Relaxed structures: Fm-3m ZrC(100) on Pm-3n Nb3Sn(100)

5 cells of ZrC(100) on 2 of Nb3Sn(100), with [031] along [011]; the film is strained by +0.6% and +0.6% in the plane and −0.1% along its normal. The learned potential PET-MAD placed the film on the substrate, for up to three pairs of terminations. DFT then relaxed up to 6 Å on each side of the interface, with the rest of the substrate held and the rest of the film rigid, and the same atoms of each slab alone.

The interface (25 C, 30 Nb, 10 Sn and 25 Zr atoms), relaxed in r2SCAN+rVV10:
90
Lattice="5.2912 5.2912 0 -5.2912 5.2912 0 0 0 38.4" pbc="T T F"
Sn -2.651 7.929 7.664
Sn 2.641 7.929 7.664
Nb -4.048 5.28 7.963
Nb -1.253 5.284 7.972
Nb 1.244 5.28 7.963
Nb 4.038 5.284 7.972
Nb -0.005 2.641 8.992
Nb -0.005 7.933 8.992
Nb -2.648 3.971 10.358
Nb 2.643 3.972 10.358
Nb -2.647 6.607 10.364
Nb 2.644 6.607 10.364
Sn 0 5.288 10.508
Sn 0 10.58 10.508
Nb -0.003 2.642 11.715
Nb -0.003 7.933 11.715
Sn -2.646 2.646 13.049
Sn 2.646 2.646 13.049
Nb -3.968 5.291 13.049
Nb -1.323 5.291 13.049
Nb 1.323 5.291 13.049
Nb 3.968 5.291 13.049
Nb 0.001 2.692 14.413
Nb -0.002 7.89 14.413
Sn 0 0 15.573
Nb 2.682 3.97 15.648
Nb -2.682 6.613 15.649
Nb -2.609 3.928 15.696
Nb 2.609 6.654 15.697
Sn 0 5.292 15.864
Nb -0.099 2.653 17.024
Nb 0.1 7.93 17.025
Nb -3.789 5.183 18.016
Nb 3.79 5.402 18.016
Sn 2.646 2.647 18.204
Sn -2.645 2.647 18.949
Nb 1.258 5.053 19.017
Nb -1.256 5.532 19.015
Nb 0.269 1.752 19.424
Nb -0.268 8.834 19.424
C 1.566 4.79 21.295
C -1.565 5.796 21.294
Zr 2.647 2.648 21.436
C 0.514 1.583 21.464
C -2.644 2.648 21.502
Zr -0.552 3.716 21.524
Zr -3.638 4.77 21.482
Zr 3.64 5.816 21.483
Zr 0.554 6.871 21.524
C -0.512 9.004 21.465
C 2.647 2.648 23.712
C -3.698 4.777 23.738
C 3.7 5.81 23.738
Zr 0.538 1.583 23.794
Zr -2.644 2.648 23.797
C -0.524 3.715 23.752
Zr 1.584 4.754 23.778
Zr -1.582 5.833 23.778
C 0.526 6.872 23.752
Zr -0.536 9.004 23.794
C 0.53 1.589 26.111
C -2.644 2.648 26.111
Zr 2.647 2.648 26.111
Zr -0.528 3.706 26.111
Zr -3.703 4.764 26.111
C 1.588 4.764 26.111
C -1.586 5.822 26.111
Zr 3.705 5.822 26.111
Zr 0.53 6.881 26.111
C -0.528 8.997 26.111
Zr 0.529 1.591 28.427
Zr -2.646 2.649 28.427
Zr 1.587 4.766 28.427
Zr -1.588 5.824 28.427
Zr -0.53 8.998 28.427
C 2.643 2.647 28.464
C -0.532 3.705 28.464
C -3.707 4.763 28.464
C 3.701 5.822 28.464
C 0.526 6.88 28.464
Zr 2.643 2.647 30.713
Zr -0.532 3.705 30.713
Zr -3.707 4.764 30.713
Zr 3.701 5.822 30.713
Zr 0.526 6.88 30.713
C 0.528 1.588 30.786
C -2.647 2.646 30.786
C 1.586 4.762 30.786
C -1.589 5.82 30.786
C -0.53 8.995 30.786

The strained slab of Fm-3m ZrC(100) alone (25 C and 25 Zr atoms), relaxed in r2SCAN+rVV10:
50
Lattice="5.2912 5.2912 0 -5.2912 5.2912 0 0 0 22.4" pbc="T T F"
C 0.533 1.589 6.557
C -2.642 2.647 6.557
Zr -0.525 3.705 6.589
Zr -3.7 4.763 6.589
C 1.591 4.763 6.557
C -1.583 5.822 6.557
Zr 3.708 5.822 6.589
Zr 0.533 6.88 6.589
Zr -2.642 7.938 6.589
C -0.525 8.996 6.557
C -0.525 3.705 8.84
C -3.7 4.763 8.84
C 3.708 5.822 8.84
C 0.533 6.88 8.84
C -2.642 7.938 8.84
Zr 0.533 1.589 8.862
Zr -2.641 2.647 8.862
Zr 1.591 4.764 8.862
Zr -1.583 5.822 8.862
Zr -0.525 8.997 8.862
C 0.533 1.589 11.201
C -2.642 2.647 11.201
Zr -0.525 3.705 11.201
Zr -3.7 4.764 11.201
C 1.591 4.764 11.201
C -1.583 5.822 11.201
Zr 3.708 5.822 11.201
Zr 0.533 6.88 11.201
Zr -2.642 7.938 11.201
C -0.525 8.997 11.201
Zr 0.532 1.59 13.517
Zr -2.643 2.649 13.517
Zr 1.59 4.765 13.517
Zr -1.585 5.823 13.517
Zr -0.527 8.998 13.517
C 2.646 2.646 13.554
C -0.529 3.705 13.554
C -3.704 4.763 13.554
C 3.704 5.821 13.554
C 0.529 6.879 13.554
Zr 2.646 2.647 15.803
Zr -0.529 3.705 15.803
Zr -3.704 4.763 15.803
Zr 3.704 5.822 15.803
Zr 0.529 6.88 15.803
C 0.531 1.587 15.876
C -2.644 2.645 15.876
C 1.589 4.762 15.876
C -1.586 5.82 15.876
C -0.527 8.995 15.876

The interface (25 C, 30 Nb, 10 Sn and 25 Zr atoms), relaxed in r2SCAN+rVV10:
90
Lattice="5.2912 5.2912 0 -5.2912 5.2912 0 0 0 38.4" pbc="T T F"
Nb -0.02 2.636 7.476
Nb -0.02 7.927 7.476
Sn -0.002 5.283 8.462
Sn -0.002 10.574 8.462
Nb -2.647 3.886 8.734
Nb 2.644 3.886 8.734
Nb -2.649 6.684 8.746
Nb 2.642 6.684 8.746
Nb 0.001 2.639 9.913
Nb 0.001 7.93 9.913
Nb -3.968 5.288 11.239
Nb -1.322 5.29 11.238
Nb 1.323 5.288 11.239
Nb 3.969 5.29 11.238
Sn -2.643 2.644 11.354
Sn -2.644 7.935 11.354
Nb 0 2.646 12.607
Nb 0 7.937 12.607
Sn 0 0 13.929
Nb -2.646 3.968 13.929
Nb 2.646 3.968 13.929
Sn 0 5.291 13.929
Nb -2.646 6.614 13.929
Nb 2.646 6.614 13.929
Nb -0.012 2.665 15.265
Nb -0.064 7.948 15.314
Nb 3.856 5.254 16.384
Nb -3.945 5.3 16.486
Sn 2.619 7.873 16.503
Sn 2.609 2.653 16.646
Nb -1.348 5.279 16.561
Nb 1.244 5.311 16.735
Nb -0.043 2.694 17.973
Nb -0.087 7.803 18.083
Sn 5.123 5.235 18.801
Nb -2.983 4.033 18.87
Nb -2.954 6.558 19.32
Nb 2.662 4.031 19.377
Sn -0.189 5.205 19.387
Nb 3.173 6.99 19.462
C -1.381 1.952 21.548
C 2.885 4.087 21.507
C -3.397 6.242 21.503
Zr 0.747 3.016 21.642
C 0.859 8.315 21.592
Zr -2.351 4.105 21.727
Zr 5.06 5.138 21.661
C -0.252 5.163 21.697
Zr -1.248 7.296 21.68
Zr 1.8 6.188 21.791
C 0.797 3.022 23.913
C -2.375 4.098 23.944
C 5.036 5.15 23.919
C -1.31 7.286 23.937
Zr -1.311 1.955 23.981
Zr 2.92 4.077 23.98
Zr -0.261 5.142 23.999
Zr -3.428 6.229 23.962
C 1.86 6.199 23.976
Zr 0.802 8.344 24.006
C -1.313 1.976 26.308
Zr 0.803 3.034 26.308
Zr -2.372 4.092 26.308
C 2.919 4.092 26.308
C -0.255 5.151 26.308
Zr 5.036 5.151 26.308
C -3.43 6.209 26.308
Zr 1.861 6.209 26.308
Zr -1.313 7.267 26.308
C 0.803 8.325 26.308
Zr -1.315 1.977 28.624
Zr 2.918 4.094 28.624
Zr -0.257 5.152 28.624
Zr -3.431 6.21 28.624
Zr 0.801 8.327 28.624
C 0.799 3.033 28.661
C -2.376 4.091 28.661
C 5.032 5.15 28.661
C 1.857 6.208 28.661
C -1.317 7.266 28.661
Zr 0.799 3.034 30.91
Zr -2.376 4.092 30.91
Zr 5.032 5.15 30.91
Zr 1.857 6.208 30.91
Zr -1.318 7.267 30.91
C -1.316 1.974 30.983
C 2.917 4.09 30.983
C -0.257 5.149 30.983
C -3.432 6.207 30.983
C 0.801 8.323 30.983
